Relaxed structures from a DFT study of Zn on Ga's site at the Ga core of the 90° Shockley partial in GaAs (F-43m)

They can include metastable forms and reference structures, such as a clean host or a free molecule. Learned potentials proposed many of the starting structures, and made any amorphous part.

The defect in the dipole's cell (As288Ga287Zn, net moment 1 μB), relaxed in r2SCAN:
576
Lattice="19.6274 -19.6999 0.0151 21.968 19.6999 -0.0305 0 0 16.0337" pbc="T T T"
As 20.435 -16.826 0.014
Ga 22.723 -15.992 0.019
As 15.677 -13.537 0.01
As 22.622 -13.536 0.013
Ga 17.997 -12.715 0.013
Ga 24.9 -12.669 0.006
As 10.975 -10.266 0.021
As 17.966 -10.256 0.008
As 24.877 -10.228 0.003
Ga 20.285 -9.437 0.007
As 20.318 -6.98 0.005
As 27.201 -6.977 0.001
Ga 15.7 -6.152 0
Ga 22.634 -6.152 0.004
Ga 29.504 -6.182 0.016
Ga 8.612 -6.112 0.018
As 22.748 -3.697 0.004
As 29.553 -3.734 0.007
As 8.54 -3.643 0.024
Ga 3.821 -2.868 0.018
Ga 18.184 -2.875 -0.003
Ga 25.064 -2.859 -0.003
As 18.499 -0.429 -0.005
Ga 1.122 0.417 0.026
Ga 20.827 0.416 -0.009
Zn 14.369 0.652 0.01
As 28.147 2.838 -0.01
As 35.443 2.821 -0.003
As 7.624 2.893 -0.003
As 21.128 2.864 -0.006
Ga 23.466 3.701 -0.003
Ga 37.751 3.705 -0.014
As 30.592 6.081 0.022
As 16.695 6.172 -0.005
As 23.578 6.159 -0.002
Ga 32.927 6.94 -0.006
Ga 18.995 6.98 -0.008
Ga 25.91 6.975 0.004
As 12.133 9.422 -0.015
As 19.02 9.428 -0.004
As 25.949 9.439 -0.002
Ga 14.432 10.21 0.019
Ga 21.319 10.258 -0.01
Ga 28.277 10.26 0.008
As 21.284 12.715 -0.015
As 28.26 12.731 -0.005
Ga 16.691 13.464 -0.017
Ga 23.587 13.54 -0.014
As 23.484 15.997 -0.023
Ga 18.857 16.795 -0.024
As 3.471 -0.415 0.093
Ga 8.016 0.432 0.09
Ga 30.557 3.584 0.068
As 14.407 12.645 0.056
Ga 31.863 -3.012 0.184
As 32.407 -0.622 0.657
As 34.704 -0.616 1.721
Ga 11.093 0.67 1.77
As 12.236 -3.604 1.887
As 28.738 -0.46 1.944
As 16.985 -16.82 2.008
Ga 19.286 -15.986 2.018
As 19.17 -13.535 2.014
As 26.041 -13.495 1.997
Ga 14.464 -12.756 2.015
Ga 21.473 -12.713 2.014
As 14.462 -10.272 2.01
As 21.438 -10.26 2.009
As 28.303 -10.24 1.992
Ga 30.614 -9.495 1.999
Ga 9.81 -9.408 2.029
Ga 16.797 -9.444 2.015
Ga 23.738 -9.427 2.01
As 30.605 -7.072 2.003
As 16.836 -6.976 2.018
As 23.768 -6.977 2.006
As 9.822 -6.914 2.022
Ga 19.172 -6.16 2.011
Ga 26.072 -6.162 2.002
Ga 12.171 -6.088 1.957
As 5.039 -3.667 2.029
As 19.293 -3.701 2.015
As 26.162 -3.71 1.998
Ga 35.104 -3.029 1.989
Ga 21.629 -2.865 2.006
Ga 28.468 -2.917 2.008
Ga 14.662 -2.844 1.981
As 15.039 -0.418 2.023
As 21.913 -0.415 2.006
Ga 17.386 0.393 2.001
Ga 24.253 0.428 1.973
Ga 39.296 0.43 1.972
As 4.241 2.875 2.009
As 17.675 2.851 1.984
As 24.615 2.872 1.999
As 10.908 3.056 1.953
Ga 34.144 3.561 1.998
Ga 19.993 3.685 1.994
Ga 26.994 3.672 2.004
Ga 6.486 3.769 1.981
Ga 13.226 3.805 1.992
As 20.116 6.143 1.997
As 27.076 6.141 2.007
As 34.094 6.064 1.991
As 13.251 6.229 2.002
Ga 29.429 6.928 2.032
Ga 8.691 7.034 1.954
Ga 15.565 6.974 2.002
Ga 22.428 6.98 2
As 15.577 9.41 2.017
As 22.47 9.44 1.997
As 29.458 9.419 2.012
Ga 17.869 10.233 2.001
Ga 24.786 10.269 2
As 17.835 12.68 1.997
As 24.767 12.732 1.994
Ga 20.12 13.517 1.99
Ga 27.086 13.568 2
As 20.016 15.971 1.977
Ga 22.294 16.812 1.979
As 21.98 19.27 1.989
Ga 32.892 -6.296 2.1
Ga 7.36 -2.79 2.063
Ga 4.675 0.431 2.074
As 31.695 2.758 2.119
As 32.854 -3.868 2.209
As 7.081 -0.327 2.216
Ga 31 0.381 2.393
As 11.747 -0.42 3.828
Ga 35.705 0.407 3.848
Ga 11.144 -2.834 3.942
As 38.093 -0.432 3.905
Ga 27.639 0.396 3.921
As 20.441 -16.827 4.02
Ga 22.728 -15.992 4.03
As 15.674 -13.549 4.014
As 22.616 -13.543 4.019
Ga 17.996 -12.725 4.015
Ga 24.903 -12.712 4.018
As 10.977 -10.274 4.027
As 17.97 -10.266 4.013
As 24.863 -10.269 4.012
Ga 27.155 -9.464 4.002
Ga 13.301 -9.407 4.01
Ga 20.288 -9.443 4.012
As 20.327 -6.987 4.009
As 27.156 -7.034 4.006
As 13.322 -6.918 3.994
Ga 29.467 -6.324 4.008
Ga 22.64 -6.153 4.008
Ga 15.678 -6.128 4.02
Ga 8.665 -6.03 4.034
As 29.455 -3.913 3.996
As 36.242 -3.768 4.011
As 15.768 -3.661 4.027
As 22.757 -3.7 4.004
As 8.675 -3.519 4.045
Ga 3.794 -2.878 4.022
Ga 18.147 -2.861 4.014
Ga 25.073 -2.871 4
As 3.466 -0.421 4.024
As 18.447 -0.411 4.046
As 25.33 -0.419 3.986
Ga 1.143 0.42 3.998
Ga 20.806 0.419 4.021
As 28.137 2.825 4.028
As 35.415 2.85 3.982
As 14.278 2.889 3.983
As 21.127 2.867 3.999
As 7.552 3.009 4.019
Ga 16.589 3.686 3.997
Ga 23.467 3.702 3.999
Ga 37.75 3.692 3.973
Ga 9.806 3.871 4.014
As 16.676 6.137 4.006
As 23.584 6.163 4.003
As 9.829 6.283 3.966
Ga 32.933 6.931 4.005
Ga 12.132 7.033 4.007
Ga 18.979 6.958 4.002
Ga 25.917 6.985 4.006
As 19.012 9.409 4.001
As 12.127 9.455 4.008
As 25.963 9.455 4.003
Ga 14.441 10.196 4.028
Ga 21.31 10.247 4.001
Ga 28.296 10.288 4.008
As 21.277 12.702 3.995
As 28.3 12.774 4.001
Ga 16.692 13.482 4.006
Ga 23.578 13.53 3.995
As 23.467 15.985 3.985
Ga 18.858 16.815 3.969
Ga 14.058 0.437 4.055
Ga 30.562 3.597 4.118
As 30.589 6.087 4.065
As 14.426 12.622 4.061
Ga 31.669 -3.044 4.213
Ga 8.064 0.626 4.336
As 31.149 -0.641 4.724
Ga 10.27 0.623 5.443
As 28.864 -0.614 5.777
As 34.802 -0.481 5.897
Ga 39.259 0.416 5.924
As 10.931 2.946 5.94
As 16.959 -16.83 6.012
Ga 19.269 -16.001 6.021
As 19.16 -13.546 6.022
As 26.034 -13.493 6.039
Ga 14.505 -12.713 6.02
Ga 21.465 -12.723 6.025
As 21.431 -10.268 6.019
As 14.484 -10.245 6.01
As 28.301 -10.235 6.012
Ga 30.608 -9.47 6.031
Ga 9.813 -9.409 6.031
Ga 16.815 -9.435 6.015
Ga 23.731 -9.438 6.015
As 16.855 -6.975 6.007
As 23.758 -6.99 6.014
As 30.603 -7.044 6.036
As 9.823 -6.916 6.035
Ga 19.188 -6.157 6.01
Ga 26.062 -6.19 6.013
Ga 12.17 -6.077 6.018
As 4.998 -3.706 6.021
As 19.314 -3.701 6.001
As 26.131 -3.746 6.013
As 12.222 -3.586 6.027
Ga 28.434 -3.017 5.987
Ga 21.652 -2.864 6.009
Ga 35.086 -2.944 5.996
Ga 7.297 -2.819 6.035
Ga 14.635 -2.796 6.05
As 21.962 -0.416 6.003
Ga 24.292 0.435 6.005
As 4.221 2.878 6.028
As 17.686 2.859 6.01
As 24.608 2.881 6.009
Ga 13.22 3.742 5.994
Ga 20.007 3.686 6.006
Ga 26.971 3.691 6.007
Ga 34.231 3.677 6.027
Ga 6.476 3.768 6.047
As 20.117 6.144 6.008
As 34.152 6.143 6.007
As 13.25 6.182 5.995
As 27.07 6.154 6.015
Ga 8.69 7.035 5.989
Ga 15.557 6.96 6.013
Ga 22.43 6.974 6.007
Ga 29.415 6.964 6.041
As 15.577 9.397 6.027
As 22.467 9.432 6.006
As 29.452 9.442 6.02
Ga 17.871 10.22 6.004
Ga 24.782 10.253 6.007
As 17.844 12.665 5.998
As 24.751 12.712 6
Ga 20.122 13.527 5.995
Ga 27.065 13.538 6.001
As 20.016 15.985 5.978
Ga 22.296 16.824 5.986
As 21.989 19.284 5.967
Ga 32.903 -6.291 6.074
As 32.874 -3.861 6.138
As 6.744 -0.406 6.122
Ga 4.466 0.416 6.072
Ga 17.307 0.415 6.065
As 31.905 2.813 6.13
As 14.911 -0.34 6.189
Ga 32.563 0.425 6.397
As 10.171 -0.398 7.702
Ga 10.81 -2.791 7.933
As 25.508 -0.417 7.944
Ga 27.909 0.41 7.94
Ga 35.936 0.38 7.872
As 20.425 -16.828 8.032
Ga 22.71 -15.993 8.039
As 15.679 -13.54 8.028
As 22.617 -13.537 8.032
Ga 18 -12.719 8.029
Ga 24.895 -12.669 8.029
As 10.979 -10.261 8.038
As 17.972 -10.26 8.023
As 24.875 -10.227 8.023
Ga 13.312 -9.428 8.018
Ga 20.29 -9.437 8.023
Ga 27.174 -9.412 8.014
As 13.355 -6.953 7.998
As 20.329 -6.979 8.018
As 27.201 -6.97 8.022
Ga 15.705 -6.151 8.012
Ga 29.509 -6.185 8.036
Ga 8.592 -6.128 8.04
Ga 22.646 -6.148 8.02
As 36.242 -3.797 7.982
As 8.5 -3.669 8.046
As 15.832 -3.694 8.001
As 22.772 -3.69 8.015
As 29.564 -3.733 8.033
Ga 3.81 -2.869 8.038
Ga 18.194 -2.874 8.01
Ga 25.096 -2.858 8.02
As 18.537 -0.43 7.997
As 38.24 -0.439 7.964
Ga 1.11 0.414 8.046
Ga 20.861 0.418 8
As 35.444 2.818 8.011
As 7.621 2.884 8.017
As 21.139 2.868 8.011
As 28.182 2.854 7.988
As 14.355 3.006 8.011
Ga 23.474 3.703 8.016
Ga 37.753 3.702 8.002
Ga 9.857 3.792 7.956
Ga 16.64 3.754 8.014
As 30.598 6.102 8.037
As 9.832 6.223 7.975
As 16.708 6.187 8.019
As 23.579 6.159 8.016
Ga 32.936 6.948 8.013
Ga 12.13 6.999 7.998
Ga 19.003 6.992 8.013
Ga 25.911 6.969 8.022
As 12.129 9.426 8.007
As 19.023 9.437 8.014
As 25.945 9.432 8.016
Ga 14.434 10.199 8.03
Ga 21.321 10.264 8.009
Ga 28.271 10.251 8.027
As 21.283 12.718 8.003
As 28.245 12.717 8.013
Ga 16.694 13.463 7.995
Ga 23.584 13.541 8.005
As 23.476 15.996 7.995
Ga 18.861 16.797 7.986
As 3.452 -0.418 8.113
Ga 7.885 0.403 8.111
Ga 30.586 3.616 8.084
As 14.414 12.63 8.06
Ga 31.882 -3.023 8.197
Ga 13.869 0.625 8.265
As 32.45 -0.633 8.656
Ga 11.641 0.624 9.338
As 34.724 -0.626 9.741
As 12.243 -3.572 9.879
As 10.966 2.945 9.929
As 16.98 -16.821 10.029
Ga 19.282 -15.988 10.039
As 19.169 -13.536 10.034
As 26.039 -13.5 10.016
Ga 14.468 -12.752 10.033
Ga 21.471 -12.711 10.034
As 14.467 -10.27 10.028
As 21.44 -10.257 10.028
As 28.299 -10.237 10.01
Ga 30.607 -9.482 10.019
Ga 9.815 -9.4 10.047
Ga 16.803 -9.448 10.027
Ga 23.74 -9.42 10.03
As 30.6 -7.059 10.031
As 16.849 -6.983 10.023
As 23.774 -6.969 10.026
As 9.83 -6.906 10.035
Ga 19.184 -6.161 10.023
Ga 12.178 -6.059 9.966
Ga 26.079 -6.148 10.026
As 5.027 -3.675 10.049
As 19.317 -3.702 10.021
As 26.185 -3.696 10.027
Ga 35.121 -3.041 10.001
Ga 21.656 -2.859 10.018
Ga 28.5 -2.905 10.049
Ga 14.688 -2.819 9.982
As 28.819 -0.451 10.011
As 15.218 -0.407 10.012
As 21.998 -0.413 9.991
Ga 17.506 0.41 10.021
Ga 24.358 0.421 9.971
Ga 39.286 0.427 9.991
As 4.231 2.872 10.026
As 17.716 2.867 10.013
As 24.639 2.872 10.01
Ga 34.148 3.569 10.014
Ga 20.021 3.697 10.018
Ga 27.016 3.659 10.03
Ga 6.479 3.759 9.989
Ga 13.209 3.835 9.986
As 27.087 6.133 10.02
As 34.101 6.07 10.008
As 20.127 6.153 10.016
As 13.268 6.25 10.016
Ga 8.689 7.036 9.968
Ga 15.575 6.99 10.023
Ga 22.436 6.985 10.02
As 15.582 9.423 10.036
As 22.472 9.443 10.016
As 29.462 9.424 10.03
Ga 17.872 10.243 10.019
Ga 24.787 10.268 10.018
As 17.835 12.688 10.015
As 24.762 12.729 10.012
Ga 20.12 13.524 10.008
Ga 27.079 13.563 10.02
As 20.013 15.976 9.995
Ga 22.291 16.815 9.999
As 21.978 19.273 10.016
Ga 32.901 -6.322 10.102
Ga 7.344 -2.8 10.092
Ga 4.645 0.426 10.104
As 31.712 2.783 10.126
Ga 29.436 6.934 10.054
As 32.885 -3.908 10.197
As 7.027 -0.346 10.254
Ga 31.116 0.392 10.403
As 11.78 -0.361 11.657
Ga 11.193 -2.752 11.939
As 38.089 -0.432 11.928
Ga 35.698 0.404 11.88
Ga 9.838 3.837 11.937
As 20.442 -16.826 12.042
Ga 22.729 -15.991 12.047
As 15.673 -13.55 12.033
As 22.618 -13.541 12.039
Ga 17.994 -12.723 12.035
Ga 24.905 -12.708 12.032
As 10.98 -10.271 12.044
As 17.97 -10.264 12.031
As 24.867 -10.262 12.03
Ga 13.301 -9.399 12.023
Ga 20.288 -9.44 12.031
Ga 27.159 -9.449 12.02
As 20.329 -6.983 12.027
As 27.165 -7.018 12.029
As 13.325 -6.908 12.002
Ga 29.468 -6.274 12.035
Ga 15.688 -6.138 12.019
Ga 22.643 -6.146 12.028
Ga 8.676 -6.013 12.046
As 29.492 -3.861 12.047
As 36.242 -3.769 12.035
As 15.794 -3.68 12.013
As 22.768 -3.693 12.024
Ga 3.795 -2.878 12.044
Ga 18.173 -2.867 12.019
Ga 25.087 -2.86 12.032
As 18.565 -0.426 12.036
As 25.38 -0.414 12.015
Ga 1.147 0.421 12.032
Ga 14.089 0.4 11.99
Ga 20.896 0.417 12.017
Ga 27.718 0.368 12.044
As 35.409 2.848 12.004
As 14.287 2.874 11.962
As 21.15 2.87 12.019
As 7.57 2.999 12.017
Ga 16.585 3.685 12.01
Ga 23.487 3.699 12.019
Ga 37.745 3.69 11.994
As 16.682 6.139 12.022
As 23.594 6.162 12.018
As 9.838 6.261 11.96
Ga 32.935 6.933 12.022
Ga 12.129 7.045 12.008
Ga 18.982 6.962 12.019
Ga 25.927 6.983 12.02
As 19.013 9.414 12.018
As 12.125 9.465 12.021
As 25.969 9.455 12.017
Ga 14.44 10.203 12.048
Ga 21.311 10.25 12.019
Ga 28.301 10.293 12.026
As 21.276 12.706 12.013
As 28.309 12.78 12.017
Ga 16.69 13.483 12.025
Ga 23.577 13.532 12.013
As 23.466 15.987 12.006
Ga 18.855 16.816 11.99
As 8.707 -3.502 12.051
As 3.476 -0.42 12.073
As 28.149 2.819 12.055
Ga 30.565 3.592 12.137
As 30.595 6.085 12.083
As 14.423 12.626 12.083
Ga 31.746 -3.031 12.184
Ga 8.072 0.612 12.33
As 31.34 -0.664 12.591
Ga 10.346 0.68 13.307
As 28.926 -0.525 13.949
As 34.837 -0.48 13.949
Ga 39.254 0.415 13.947
As 10.935 2.982 13.92
As 16.958 -16.829 14.033
Ga 19.269 -15.999 14.041
As 19.16 -13.544 14.042
As 26.043 -13.493 14.05
Ga 14.5 -12.714 14.036
Ga 21.465 -12.72 14.042
As 21.432 -10.264 14.038
As 14.481 -10.244 14.024
As 28.307 -10.24 14.022
Ga 30.609 -9.463 14.045
Ga 9.816 -9.404 14.047
Ga 16.812 -9.432 14.033
Ga 23.732 -9.43 14.031
As 16.85 -6.973 14.024
As 23.761 -6.982 14.034
As 9.832 -6.908 14.046
Ga 19.184 -6.157 14.028
Ga 26.065 -6.168 14.033
Ga 12.177 -6.061 14.026
As 5.017 -3.698 14.038
As 19.311 -3.702 14.022
As 26.153 -3.727 14.041
As 12.242 -3.569 14.025
Ga 21.648 -2.864 14.026
Ga 28.441 -2.902 14.018
Ga 35.087 -2.944 14.026
Ga 7.329 -2.826 14.039
Ga 14.67 -2.836 14.036
As 15.041 -0.413 14.04
As 21.963 -0.417 14.034
Ga 17.392 0.394 14.015
Ga 24.287 0.429 14.025
As 4.239 2.88 14.042
As 17.68 2.852 14.022
As 24.615 2.877 14.031
Ga 20.001 3.683 14.02
Ga 26.979 3.693 14.032
Ga 34.216 3.67 14.047
Ga 6.494 3.769 14.04
Ga 13.224 3.757 13.95
As 20.119 6.142 14.022
As 34.148 6.138 14.025
As 13.252 6.194 13.992
As 27.072 6.157 14.033
Ga 8.701 7.027 13.982
Ga 15.556 6.969 14.023
Ga 22.434 6.973 14.021
As 15.576 9.406 14.047
As 22.47 9.432 14.021
As 29.456 9.442 14.037
Ga 17.871 10.223 14.022
Ga 24.786 10.256 14.021
As 17.842 12.668 14.018
As 24.758 12.717 14.015
Ga 20.12 13.528 14.014
Ga 27.075 13.544 14.015
As 20.013 15.986 14
Ga 22.294 16.824 14.007
As 21.986 19.284 13.992
As 30.603 -7.037 14.052
Ga 32.902 -6.278 14.099
Ga 4.521 0.423 14.109
As 31.895 2.793 14.15
Ga 29.418 6.961 14.06
As 32.873 -3.852 14.161
As 6.825 -0.405 14.169
Ga 32.577 0.403 14.373
As 10.443 -0.332 15.717
Ga 27.76 0.393 15.917
Ga 35.953 0.389 15.909
Ga 9.841 3.815 15.927
Ga 13.308 -9.429 16.033
Ga 27.178 -9.419 16.025
As 13.35 -6.953 16.011
As 36.237 -3.797 16.012
As 15.823 -3.694 16.028
Ga 10.871 -2.785 15.969
As 25.391 -0.418 16.018
As 38.247 -0.44 15.992
As 14.272 3.01 16.001
Ga 16.587 3.736 16.018
As 9.836 6.237 15.986
Ga 12.14 6.995 16.004
